Relaxed surfaces of HgSnSc2S6 (I41/amd)

Miller indices refer to the conventional cell with roughly a = 7.6 Å, c = 32.0 Å. A slab's termination, or an adsorbate's site, needn't be the most stable one. Unless it was free, the lattice is the bulk crystal's, which may come from another functional.

A (112) slab (12 Hg, 72 S, 24 Sc and 12 Sn atoms), relaxed in r2SCAN+rVV10:
120
Lattice="10.7377 0 0 0 16.8816 0 0 0 30.1703" pbc="T T F"
S 5.436 16.093 7.628
Sn 2.845 16.159 7.55
S 0.479 8.018 7.76
S 7.901 1.943 7.946
S 8.114 10.392 8.082
S 1.989 9.379 8.226
S 2.909 1.673 8.45
Sc 5.415 1.592 8.639
S 5.624 4.153 8.7
S 10.486 12.688 8.742
Sc 10.475 10.189 8.906
S 10.604 4.319 9.245
S 5.486 12.763 9.254
Sc 8.044 4.021 9.372
Sc 8.009 12.558 9.392
Hg 8.949 0.572 9.571
Hg 7.198 8.818 9.658
S 8.222 6.589 10.027
S 2.813 15.233 10.015
Sn 5.385 15.189 9.991
Sn 0.181 6.709 10.052
S 7.996 15.091 10.076
S 2.626 6.72 10.294
Hg 4.146 4.637 10.533
Hg 1.146 13.147 10.677
Sc 2.783 0.825 10.823
S 5.353 0.688 10.933
Sc 2.552 9.103 10.906
S 0.162 0.77 11.006
S 5.171 9.256 10.979
S 10.733 9.079 11.109
Sc 0.003 3.276 11.598
Sc 5.341 11.727 11.607
S 2.776 11.596 11.739
S 7.971 11.893 11.748
S 2.562 3.201 11.822
S 8.128 3.417 11.752
S 5.491 14.231 12.431
S 10.594 5.744 12.471
S 5.462 5.876 12.601
Sn 8.029 5.864 12.553
Sn 8.078 14.323 12.574
S 10.66 14.33 12.656
S 2.537 0.082 13.312
S 7.976 8.237 13.397
S 2.828 8.536 13.399
S 8.127 16.697 13.399
Sc 5.42 8.391 13.461
Sc 10.687 16.839 13.49
S 5.206 10.884 14.041
S 0.159 2.433 14.054
Sc 2.754 2.416 14.275
S 5.314 2.616 14.328
Hg 1.27 6.816 14.263
Sc 2.607 10.896 14.278
S 0.05 11.07 14.348
Hg 4.088 15.286 14.263
Sn 5.371 5.029 15.048
S 7.965 5.116 15.036
S 8.142 13.58 15.04
S 2.773 4.913 15.13
S 2.596 13.376 15.135
Sn 0.002 13.464 15.122
S 5.419 7.423 15.822
S 10.683 15.876 15.842
Hg 9.457 3.206 15.907
Sc 7.976 7.597 15.893
Hg 6.639 11.677 15.907
Sc 8.123 16.077 15.895
S 10.575 7.609 16.129
S 5.528 16.059 16.116
Sc 5.319 1.654 16.681
Sc 0.051 10.102 16.709
S 2.758 1.795 16.771
S 8.197 9.956 16.771
S 2.607 10.255 16.773
S 7.906 1.529 16.858
S 5.291 4.162 17.514
Sn 2.71 4.169 17.596
S 0.093 12.616 17.569
Sn 2.66 12.629 17.617
S 0.122 4.262 17.74
S 5.225 12.748 17.699
S 7.93 15.291 18.348
S 2.603 6.6 18.422
S 8.145 6.897 18.431
S 2.759 15.076 18.418
Sc 10.71 6.765 18.564
Sc 5.371 15.216 18.572
S 5.364 9.414 19.062
S 5.531 0.841 19.164
S 10.722 0.923 19.238
S 10.539 9.236 19.192
Sc 8.152 0.786 19.347
Sc 7.921 9.39 19.264
Hg 6.515 5.345 19.493
Hg 9.515 13.855 19.638
S 7.995 11.773 19.876
S 2.627 3.402 20.094
Sn 5.55 11.783 20.118
S 2.853 11.904 20.144
Sn 0.016 3.304 20.18
S 8.182 3.26 20.155
Hg 1.829 9.675 20.513
Hg 3.581 1.039 20.599
Sc 2.64 5.935 20.778
Sc 2.676 14.471 20.798
S 0.117 5.73 20.917
S 5.235 14.173 20.925
Sc 5.107 8.304 21.264
S 5.117 5.805 21.428
Sc 0.046 0.019 21.531
S 0.255 14.339 21.47
S 8.278 16.82 21.72
S 7.358 9.114 21.945
S 2.745 8.101 22.088
S 2.532 16.549 22.224
S 5.848 10.475 22.41
S 0.067 2.4 22.542
Sn 8.214 2.333 22.62

A (112) slab (12 Hg, 72 S, 24 Sc and 12 Sn atoms), relaxed in r2SCAN+rVV10 with the first 50 atoms held:
120
Lattice="10.7377 0 0 0 16.8816 0 0 0 30.0593" pbc="T T F"
S 7.898 4.928 11.812
S 8.209 13.369 11.812
S 5.28 7.536 12.429
S 0.089 15.977 12.429
Sn 2.684 7.587 12.54
Sn 2.684 16.028 12.54
S 0.089 7.638 12.651
S 5.28 16.079 12.651
S 7.898 1.805 13.268
S 8.209 10.246 13.268
S 2.743 1.516 13.396
S 2.626 9.957 13.396
Sc 5.299 1.704 13.472
Sc 0.07 10.144 13.472
S 5.525 4.173 14.062
S 10.582 12.614 14.062
Hg 9.395 0.136 14.288
Sc 8.123 4.132 14.286
S 10.679 4.327 14.339
Hg 6.711 8.577 14.288
Sc 7.984 12.572 14.286
S 5.427 12.768 14.339
S 2.595 6.841 15.027
S 2.773 15.282 15.027
S 8.142 6.626 15.143
Sn 0 6.733 15.085
S 7.964 15.066 15.143
Sn 5.369 15.174 15.085
S 5.311 0.699 15.831
S 0.058 9.14 15.831
Sc 2.754 0.894 15.884
Hg 4.027 4.89 15.882
Sc 2.615 9.335 15.884
Hg 1.342 13.331 15.882
S 0.156 0.853 16.108
S 5.213 9.294 16.108
Sc 10.668 3.322 16.699
Sc 5.439 11.763 16.699
S 8.111 3.51 16.774
S 7.995 11.951 16.774
S 2.529 3.22 16.902
S 2.84 11.661 16.902
S 10.649 5.829 17.519
S 5.458 14.269 17.519
Sn 8.053 5.88 17.63
Sn 8.053 14.32 17.63
S 5.458 5.931 17.741
S 10.649 14.371 17.741
S 2.529 0.098 18.358
S 2.84 8.539 18.358
Sn 8.217 0.988 7.529
Sn 7.889 9.429 7.529
S 0.07 0.936 7.615
S 5.299 9.377 7.615
S 2.512 3.682 7.969
S 2.857 12.123 7.969
S 8.263 3.393 8.422
S 7.844 11.834 8.422
Sc 0.029 3.319 8.628
Sc 5.34 11.76 8.628
S 0.206 5.902 8.728
S 5.163 14.343 8.728
S 5.188 6.024 9.256
S 0.181 14.465 9.256
Sc 2.639 5.762 9.382
Sc 2.729 14.203 9.382
Hg 3.529 2.259 9.583
Hg 1.84 10.7 9.583
Sn 0.01 0.012 9.971
S 8.183 0.063 9.986
Sn 5.358 8.453 9.971
S 7.924 8.504 9.986
S 2.739 8.34 10.054
S 2.63 16.781 10.054
Hg 9.595 6.353 10.682
Hg 6.511 14.794 10.682
Sc 8.131 2.538 10.784
Sc 7.975 10.979 10.784
S 10.707 2.409 10.911
S 5.399 10.85 10.911
S 5.507 2.525 10.996
S 10.599 10.966 10.996
Sc 5.347 5.03 11.609
Sc 0.022 13.471 11.609
S 2.739 5.154 11.77
S 2.63 13.595 11.77
S 7.975 8.286 18.454
S 8.132 16.727 18.454
Sc 5.358 8.415 18.566
Sc 0.011 16.856 18.566
S 5.33 2.595 19.089
S 0.039 11.036 19.089
S 0.162 2.452 19.191
S 5.206 10.893 19.191
Sc 2.78 2.556 19.349
Sc 2.588 10.997 19.349
Hg 1.239 7.005 19.492
Hg 4.129 15.446 19.492
S 2.678 4.933 20.045
S 2.691 13.374 20.045
Sn 5.134 4.959 20.139
S 7.842 5.07 20.143
Sn 0.234 13.4 20.139
S 8.265 13.511 20.143
Hg 8.899 2.854 20.543
Hg 7.207 11.295 20.543
Sc 7.986 7.591 20.814
Sc 8.12 16.032 20.814
S 5.447 7.358 20.934
S 10.66 15.799 20.934
Sc 5.649 1.49 21.288
Sc 10.457 9.93 21.288
S 10.463 7.447 21.358
S 5.643 15.888 21.358
S 3.405 2.275 22.012
S 1.964 10.715 22.012
S 8.007 1.295 22.144
S 8.1 9.736 22.144
S 4.906 3.657 22.447
S 0.463 12.098 22.447

A (001) slab (4 Hg, 24 S, 8 Sc and 4 Sn atoms), relaxed in r2SCAN+rVV10 with the first 17 atoms held:
40
Lattice="7.5927 0 0 0 7.5927 0 0 0 29.8806" pbc="T T F"
Sc 0 0.099 11.665
Sc 0 3.698 11.665
S 1.678 5.695 11.697
S 5.915 5.695 11.697
S 0 4.016 14.194
Sc 1.997 5.695 14.226
Sc 5.596 5.695 14.226
S 0 7.373 14.194
S 3.796 3.879 14.428
S 3.796 7.51 14.428
Hg 0 1.898 15.453
Sn 3.796 0 16.947
Sn 3.796 3.796 16.947
S 2.024 5.695 16.863
S 5.569 5.695 16.863
S 2.024 1.898 17.031
S 5.569 1.898 17.031
Hg 0 5.695 6.094
S 3.796 0.237 8.751
S 3.796 3.559 8.751
S 0 0.196 9.027
S 0 3.601 9.027
Sn 1.923 1.898 9.371
Sn 5.67 1.898 9.371
Hg 3.796 5.695 10.285
S 1.839 1.898 11.788
S 5.754 1.898 11.788
Hg 0 5.695 18.404
S 3.796 0.07 19.462
S 3.796 3.727 19.462
S 0 0.231 19.64
S 0 3.565 19.64
Sc 2.024 1.898 19.703
Sc 5.569 1.898 19.703
Sc 0 0.162 22.099
Sc 0 3.635 22.099
S 1.786 1.898 22.215
S 5.807 1.898 22.215
S 1.063 5.695 23.163
S 6.53 5.695 23.163

A (110) slab (8 Hg, 48 S, 16 Sc and 8 Sn atoms), relaxed in r2SCAN+rVV10 with the first 22 atoms held:
80
Lattice="10.7377 0 0 -5.3689 16.0051 0 0 0 25.949" pbc="T T F"
Hg 6.711 9.497 11.632
Hg 1.342 14.511 11.632
S 7.898 2.753 12.819
S 5.525 5.25 12.819
S 2.595 8.086 12.885
S 0.058 10.521 12.916
Sc 2.615 10.723 12.905
Sc 5.439 13.284 12.905
S -2.743 13.486 12.916
S -5.28 15.921 12.885
Sn 2.684 0 12.975
S 2.743 2.519 13.033
Sc 5.299 2.721 13.044
Sc 8.123 5.282 13.044
S -0.058 5.484 13.033
Sn 0 8.003 12.975
S 5.28 0.084 13.064
S -2.595 7.919 13.064
S 5.213 10.755 13.13
S 2.84 13.252 13.13
Hg 9.395 1.494 14.317
Hg 4.027 6.508 14.317
S 2.629 2.837 7.271
S 0.056 5.165 7.271
S 8.71 1.847 7.624
S 4.712 6.156 7.624
S 10.2 0.381 7.667
S 3.222 7.622 7.667
Sc 0.226 2.768 8.006
Sc 2.459 5.234 8.006
Hg 3.527 1.886 9.313
Hg -0.842 6.117 9.313
S -2.518 10.77 10.052
S -0.166 13.237 10.052
S 8.08 0.084 10.307
Sc 8.125 2.553 10.271
Sc 5.297 5.449 10.271
S 5.343 7.918 10.307
Sn 2.871 8.026 10.297
S 0.176 8.109 10.343
S 2.543 10.526 10.316
S 5.51 13.482 10.316
S -2.861 15.898 10.343
Sn 5.182 15.982 10.297
S 5.526 2.836 10.369
S 7.897 5.167 10.369
S -0.039 2.576 10.454
S 2.723 5.426 10.454
Sc -0.038 10.805 10.484
Sc -2.646 13.202 10.484
Sc 2.634 2.775 15.464
Sc 0.051 5.227 15.464
S 2.824 10.702 15.493
S 5.229 13.305 15.493
S 2.708 0.068 15.582
S 5.202 2.542 15.6
S 8.22 5.46 15.6
S -0.023 7.935 15.582
S -2.714 10.572 15.564
S 0.03 13.436 15.564
Sn 5.292 0.012 15.689
Sn -2.608 7.99 15.689
S 5.543 8.097 15.703
Sc 5.439 10.699 15.715
Sc 2.614 13.309 15.715
S 2.511 15.911 15.703
S 0.141 2.779 15.915
S 2.543 5.224 15.915
Hg 0.894 10.054 16.833
Hg -3.578 13.954 16.833
Sc -2.645 10.675 18.02
Sc -0.039 13.333 18.02
S -2.619 8.101 18.221
S 5.576 10.702 18.231
S 2.477 13.306 18.231
S -0.065 15.907 18.221
Sn 5.532 8.146 18.329
Sn 2.521 15.862 18.329
S -0.198 10.859 18.772
S -2.487 13.148 18.772

A (211) slab (16 Hg, 96 S, 32 Sc and 16 Sn atoms), relaxed in r2SCAN+rVV10 with the first 65 atoms held:
160
Lattice="16.8816 0 0 -5.1224 16.1866 0 0 0 28.828" pbc="T T F"
S 12.721 11.98 11.797
S 6.682 3.777 11.947
S 15.225 3.987 12.021
S 4.28 11.921 11.965
Hg 0.99 0.313 12.057
Sc -1.667 12.782 12.099
Sc 6.774 12.736 12.231
Sc 0.85 4.767 12.275
S 3.319 5.399 12.258
S 11.914 5.628 12.442
S 9.1 13.771 12.356
S 0.659 13.668 12.649
Sn 14.32 6.313 12.744
S 5.978 15.144 12.839
S -0.155 6.997 13.046
S -2.463 15.041 13.132
S 8.44 7.226 13.23
Sc 10.909 7.858 13.213
Sc -0.137 16.076 13.257
Hg 10.769 12.312 13.431
Sc 8.304 16.03 13.389
S 7.479 0.704 13.523
S 13.416 8.638 13.467
S 5.077 8.848 13.541
S 15.92 0.645 13.691
Sc 7.583 9.615 13.831
S 4.364 2.233 14.093
S 12.805 2.194 14.203
S 10.053 10.098 14.24
S 1.766 10.392 14.24
Hg 4.036 6.62 14.275
Sn 6.733 3.021 14.432
Sn 15.174 3.021 14.432
Sn 4.172 11.115 14.432
S 6.579 11.837 14.625
S -1.708 12.131 14.625
Hg 4.308 15.609 14.59
S 0.662 3.848 14.661
S 9.103 3.81 14.771
Sc 0.761 12.614 15.033
S 14.428 5.397 15.173
S 5.987 5.338 15.341
S 3.267 13.381 15.324
Hg -2.425 9.917 15.434
S 11.81 13.591 15.397
Sc 0.04 6.199 15.476
Sc 8.481 6.153 15.607
S -0.096 15.003 15.634
S 10.807 7.188 15.732
Sc -2.565 14.371 15.651
S 8.499 15.232 15.818
S 2.367 7.085 16.026
Sn 10.905 15.916 16.121
S 7.685 8.561 16.215
S 1.553 0.414 16.423
S -0.756 8.458 16.509
S 10.147 0.643 16.607
Sc 12.617 1.275 16.59
Sc 1.571 9.493 16.634
S 15.123 2.056 16.844
Hg 12.477 5.729 16.807
Sc 10.011 9.447 16.766
S 6.784 2.265 16.918
S 4.064 10.308 16.9
S 12.505 10.249 17.068
S 9.55 15.583 7.382
S 1.95 1.079 7.49
S 3.185 7.372 7.51
Sn 5.668 7.907 7.558
S -0.017 9.23 7.598
S 4.698 10.354 7.572
S 8.08 2.446 7.744
Sn 3.629 16.09 7.66
Sn 16.59 0.527 8.095
S 11.027 0.93 8.105
Hg 6.017 3.235 8.44
Sc 2.349 9.641 8.365
S -0.893 2.824 8.533
S 13.527 10.393 8.613
S 1.495 12.027 8.629
Hg 5.764 12.112 8.644
S 12.448 4.326 8.742
S 10.357 12.305 8.838
Sc 1.538 3.104 8.866
Sc 10.246 3.2 8.963
Sc -0.897 11.162 9.032
S 3.974 4.093 9.138
Hg -0.45 7.406 9.098
S 9.398 5.614 9.186
Sn 12.621 12.624 9.424
S -1.924 13.475 9.519
S 0.981 5.511 9.734
S 6.816 13.857 9.746
Sc 9.397 14.48 9.678
Sc 3.323 6.539 9.902
Hg 13.852 2.839 10.116
Sc 11.667 6.303 10.098
S 5.781 7.36 10.111
S 11.815 15.221 10.091
S 3.367 15.454 10.176
S 14.201 7.196 10.273
Sc 10.994 0.051 10.485
S 5.241 0.866 10.746
S 2.655 8.919 10.715
S 13.478 0.491 10.841
S 11.085 8.701 10.778
Hg 2.08 12.83 10.834
Sn 13.448 9.555 11.03
Sn 7.623 1.423 11.213
Sn 5.028 9.523 11.216
S 7.345 10.407 11.25
S 9.948 2.311 11.259
S 1.754 2.52 11.263
Hg 8.185 5.852 11.25
S -1.008 10.394 11.36
Sc 4.189 3.066 11.716
S 3.381 3.936 17.223
Sc 9.207 2.956 17.377
S 0.939 11.852 17.434
S 11.708 3.485 17.536
S 9.394 11.812 17.527
Hg 5.649 0.115 17.759
S 5.758 13.514 17.842
Sn 5.711 4.702 17.884
Sn 11.81 12.571 17.943
Sn 3.293 12.729 17.866
S 8.205 5.243 18.003
S -0.003 5.437 18.022
S -2.727 13.473 18.027
Hg 6.004 9.01 18.11
Sc 2.411 6.174 18.393
S 4.844 6.888 18.584
S 2.527 14.987 18.581
S 11.004 14.954 18.559
S 13.53 6.877 18.757
Sc -3.411 15.814 18.758
Sc -0.861 7.688 18.86
Sc 4.846 15.723 18.926
S 1.532 8.459 19.03
S 12.522 0.356 19.071
S 10.284 8.644 19.222
Sc 3.064 2.735 19.334
Sn 12.743 9.168 19.323
S 3.93 0.392 19.49
S 9.469 1.938 19.733
Sc 11.867 2.583 19.819
Hg 8.826 14.644 19.752
Sc 9.388 10.958 19.86
S 0.867 1.687 19.957
Hg 15.625 2.745 20.01
Sc 6.173 12.387 20.016
S 7.028 10.069 20.053
S -1.979 9.522 20.243
S 11.831 11.637 20.242
S 5.117 3.891 20.334
S 3.653 12.21 20.416
S 3.273 4.814 20.656
S 13.695 3.706 20.898
S 4.557 13.968 21.083
S 8.331 12.874 21.245
